Relaxed surfaces of Ca3Lu4O9 (C2/m)

Miller indices refer to the conventional cell with roughly a = 10.9 Å, b = 3.2 Å, c = 12.5 Å, beta = 102.5°. A slab's termination, or an adsorbate's site, needn't be the most stable one. Unless it was free, the lattice is the bulk crystal's, which may come from another functional.

A (001) slab (3 Ca, 4 Lu and 9 O atoms), relaxed in r2SCAN with the first 6 atoms held:
16
Lattice="3.2333 0 0 -1.6166 5.4386 0 0 0 26.007" pbc="T T F"
Ca 0 0 11.08
O 0 3.829 11.702
Lu 1.617 2.566 12.649
O 0 1.127 13.087
O 1.617 3.657 14.498
Ca 0 5.295 14.54
O 0 1.724 7.774
Ca 1.617 0.338 7.936
O 1.617 4.333 9.027
Lu 0 2.884 9.465
O 1.617 1.584 10.423
O 0 1.211 15.978
Lu 1.617 2.71 16.444
O 0 4.138 17.108
Lu 0 0.219 17.83
O 1.617 1.431 18.305

A (203) slab (24 Ca, 32 Lu and 72 O atoms), relaxed in r2SCAN:
128
Lattice="6.4665 0 0 -1.6166 22.6224 0 0 0 26.9973" pbc="T T F"
O 4.856 4.135 8.053
O -0.009 7.171 8.109
O 3.246 7.168 8.11
O 4.849 10.19 8.322
O 1.616 10.148 8.406
O 1.619 13.449 8.482
O 4.852 13.452 8.491
Ca 0.004 11.533 8.777
Ca 3.228 11.534 8.779
O 1.619 16.401 8.765
O 4.851 16.401 8.758
Lu 4.851 8.282 8.941
Lu 0.002 14.75 8.926
Lu 3.236 14.754 8.925
Lu -0.098 5.299 9.031
Lu 3.337 5.294 9.031
Lu 1.619 8.208 8.972
Ca 0.001 17.916 8.992
Ca 3.236 17.93 8.993
O 1.626 19.784 9.105
O 4.843 19.783 9.108
Ca 4.851 2.263 9.174
O 0.013 0.132 9.443
Lu 0.001 21.21 9.36
Lu 3.234 21.268 9.363
O 3.222 0.132 9.454
Ca 1.618 1.856 9.754
O 0.061 3.308 10.186
O 3.173 3.303 10.177
O 1.619 6.058 10.217
O 4.852 6.113 10.256
O -0.007 8.786 10.754
O 3.243 8.787 10.752
O 1.618 11.799 11.006
O 4.851 11.784 11.006
O -0.001 14.698 11.035
O 3.234 14.699 11.035
O 0.001 18 11.262
O 3.235 17.999 11.265
O 0.001 20.978 11.446
O 3.234 20.98 11.443
Lu 1.619 19.304 11.787
Lu 4.851 19.302 11.793
Lu 1.618 9.795 11.911
Lu 4.852 9.783 11.938
Ca 3.258 0.002 12.02
Ca 6.444 0.007 12.01
Ca 0.013 6.719 11.975
Ca 3.224 6.724 11.968
Ca 1.617 15.97 12.003
Ca 4.849 15.971 12.013
Lu -0.001 12.768 12.052
Lu 3.236 12.769 12.052
O 1.612 1.659 12.212
Lu -0.007 3.337 12.283
Lu 3.242 3.334 12.296
O 4.86 1.689 12.369
O 1.611 4.674 12.789
O 4.855 4.694 12.761
O 1.619 7.884 13.157
O 4.851 7.871 13.164
O 0.004 10.773 13.182
O 3.232 10.774 13.181
O 1.617 13.598 13.499
O 4.85 13.6 13.498
O -0.004 16.426 13.816
O 3.234 16.425 13.817
O 1.616 19.327 13.833
O 4.847 19.315 13.841
O 1.611 22.505 14.236
O 4.855 22.525 14.209
O 3.223 2.887 14.628
Lu 1.624 1.239 14.714
Lu 4.841 1.242 14.701
O 0.005 2.917 14.785
Lu 0.001 14.43 14.945
Lu 3.23 14.43 14.946
Ca 1.639 4.569 14.987
Ca 4.825 4.574 14.977
Ca 1.617 11.228 14.985
Ca 4.85 11.228 14.995
Ca -0.013 20.479 15.022
Ca 3.242 20.475 15.029
Lu 1.615 17.415 15.059
Lu 4.848 17.403 15.086
Lu 1.615 7.897 15.204
Lu 4.848 7.894 15.21
O -0.001 6.22 15.552
O 3.233 6.219 15.555
O -0.001 9.198 15.736
O 3.231 9.2 15.733
O 0.001 12.5 15.962
O 3.232 12.5 15.962
O 1.615 15.414 15.991
O 4.849 15.4 15.991
O 0.007 18.412 16.244
O 3.223 18.411 16.245
O 1.615 21.085 16.741
O 1.556 1.268 16.811
O 4.91 1.273 16.821
O 4.847 21.141 16.78
Ca -0.002 2.72 17.244
O 4.861 4.444 17.543
O 1.604 4.444 17.554
Lu 3.232 5.931 17.635
Lu -0.001 5.988 17.637
Ca 3.232 2.313 17.823
O 1.624 7.415 17.889
O 4.841 7.414 17.892
Ca -0.001 9.282 18.005
Ca 3.231 9.268 18.004
Lu 4.848 18.99 18.026
Lu 0.098 21.899 17.966
Lu 3.129 21.904 17.966
Lu -0.002 12.448 18.072
Lu 3.231 12.444 18.072
Lu 1.615 18.917 18.057
O 1.616 10.798 18.239
O 4.848 10.797 18.233
Ca -0.004 15.665 18.22
Ca 3.238 15.665 18.219
O 1.615 13.746 18.507
O 4.848 13.749 18.515
O 4.85 17.05 18.592
O 1.617 17.008 18.675
O 3.227 0.441 18.944
O 0.009 20.028 18.888
O 3.22 20.03 18.887

A (001) slab (3 Ca, 4 Lu and 9 O atoms), relaxed in r2SCAN with the first 6 atoms held:
16
Lattice="3.2333 0 0 -1.6166 5.4386 0 0 0 26.056" pbc="T T F"
Lu 1.617 2.566 11.196
O 0 1.127 11.634
O 1.617 3.657 13.045
Ca 0 5.295 13.087
O 0 1.182 14.547
Lu 1.617 2.635 14.945
O 1.617 4.193 7.694
Lu 0 3.007 8.191
O 1.617 1.631 9.05
Ca 0 0.058 9.549
O 0 3.842 10.223
O 0 4.054 15.756
Lu 0 0.088 16.588
O 1.617 1.548 16.996
Ca 0 3.016 18.122
O 1.617 4.399 18.314

A (201) slab (18 Ca, 24 Lu and 54 O atoms), relaxed in r2SCAN:
96
Lattice="6.4665 0 0 -1.6166 14.6975 0 0 0 28.8126" pbc="T T F"
Ca 6.411 0.098 7.575
O 1.551 10.214 8.143
O 4.792 10.231 8.133
Lu 3.172 8.647 8.223
Lu -0.063 8.669 8.194
O 1.44 1.462 8.402
O 4.915 1.462 8.401
O 1.551 7.215 8.523
O 4.791 7.215 8.528
Lu 3.178 2.648 9.079
Lu -0.056 2.833 9.263
Ca 3.147 11.411 9.447
O 4.795 13.626 9.39
Ca -0.035 11.418 9.455
O 1.56 13.502 9.626
O 1.628 4.053 9.827
O 4.728 4.055 9.828
Ca 3.174 6.066 10.091
Ca -0.061 6.217 10.106
O -0.062 8.991 10.234
O 3.171 9.056 10.238
Lu -0.026 14.66 10.453
Lu 3.148 14.658 10.453
O 3.178 1.572 10.899
O -0.056 1.638 11.005
O 4.791 11.293 11.324
O 1.55 11.239 11.361
Lu 1.557 8.949 11.609
Lu 4.785 8.955 11.606
O 1.564 6.776 11.678
O 4.782 6.787 11.685
Ca 1.575 3.037 12.095
Ca 4.778 3.037 12.095
O -0.065 13.891 12.409
O 3.178 13.89 12.409
Lu 3.171 11.71 12.747
Lu -0.064 11.711 12.751
O -0.059 4.386 13.088
O 3.179 4.392 13.1
O -0.068 9.502 13.113
O 3.177 9.503 13.117
Lu 1.561 5.907 13.614
Lu 4.794 5.908 13.621
Ca 3.173 0.002 13.871
Ca 6.407 0.027 13.852
O 1.567 2 14.113
O 4.788 2 14.115
O 1.554 11.868 14.373
O 4.787 11.869 14.373
O -0.05 7.039 14.63
O 3.172 7.038 14.632
Ca 1.558 9.037 14.874
Ca 4.792 9.011 14.893
Lu -0.056 3.131 15.123
Lu 3.178 3.132 15.13
O 1.558 4.647 15.645
O -0.069 14.233 15.628
O 3.176 14.234 15.633
O 4.796 4.653 15.656
Lu -0.064 12.026 15.998
Lu 3.171 12.026 15.995
O -0.064 9.846 16.338
O 3.18 9.846 16.335
Ca -0.041 6.002 16.649
Ca 3.163 6 16.65
Lu 3.166 0.09 17.136
Lu 6.406 0.084 17.139
O -0.054 2.253 17.06
O 3.164 2.264 17.066
O 4.783 12.444 17.422
O 1.557 12.499 17.385
O 4.796 7.4 17.74
O 1.564 7.466 17.846
Lu -0.021 9.078 18.295
Lu 3.153 9.076 18.289
O 4.786 0.05 18.511
O -0.064 14.687 18.508
Ca 4.789 2.824 18.637
Ca 1.556 2.971 18.654
O 0.013 4.983 18.917
O 3.114 4.984 18.917
O 1.568 10.233 19.119
Ca -0.043 12.328 19.296
Ca 3.139 12.317 19.294
O 4.797 10.109 19.356
Lu 4.797 6.205 19.482
Lu 1.564 6.389 19.665
O -0.066 1.825 20.221
O 3.173 1.825 20.223
O -0.173 7.576 20.342
O 3.301 7.573 20.346
Lu 1.553 0.393 20.524
Lu 4.788 0.372 20.55
O 1.556 13.522 20.601
O 4.782 13.505 20.611
Ca 4.796 8.938 21.17

A (101) slab (9 Ca, 12 Lu and 27 O atoms), relaxed in r2SCAN with the first 20 atoms held:
48
Lattice="3.2333 0 0 0 18.2843 0 0 0 26.7287" pbc="T T F"
O 1.617 5.649 11.257
O 0 13.807 11.297
Ca 0 3.732 11.487
O 1.617 16.651 11.835
Lu 0 7.012 11.892
O 1.617 8.584 12.033
O 0 1.054 12.647
Ca 0 10.197 12.647
O 1.617 11.81 13.261
Lu 0 13.382 13.402
O 1.617 3.742 13.459
Ca 0 16.661 13.807
O 0 6.587 13.997
O 1.617 14.744 14.038
Lu 1.617 1.597 14.205
Lu 0 4.556 14.726
O 0 9.693 14.893
O 1.617 17.85 14.934
Ca 1.617 7.776 15.124
O 0 2.41 15.472
O 0 1.455 7.673
Ca 1.617 17.91 8.22
Lu 1.617 2.792 8.291
O 0 4.441 8.421
Ca 1.617 5.92 9.003
O 1.617 15.768 9.014
O 0 7.765 9.536
Lu 1.617 9.204 9.908
O 0 18.074 9.868
O 1.617 2.518 10.334
O 0 10.685 10.256
Lu 0 15.881 10.429
Ca 1.617 12.589 10.486
Lu 1.617 0.484 11.239
O 0 12.643 15.675
Lu 1.617 11.048 15.767
O 1.617 5.118 16.05
Ca 1.617 14.385 16.315
O 0 15.899 16.812
Lu 1.617 17.562 17.028
O 1.617 7.711 17.195
Ca 1.617 2.609 17.466
O 0 0.541 17.62
O 1.617 10.272 17.684
Lu 0 8.736 18.138
Lu 1.617 5.697 18.227
O 0 4.087 18.271
O 0 6.882 19.148
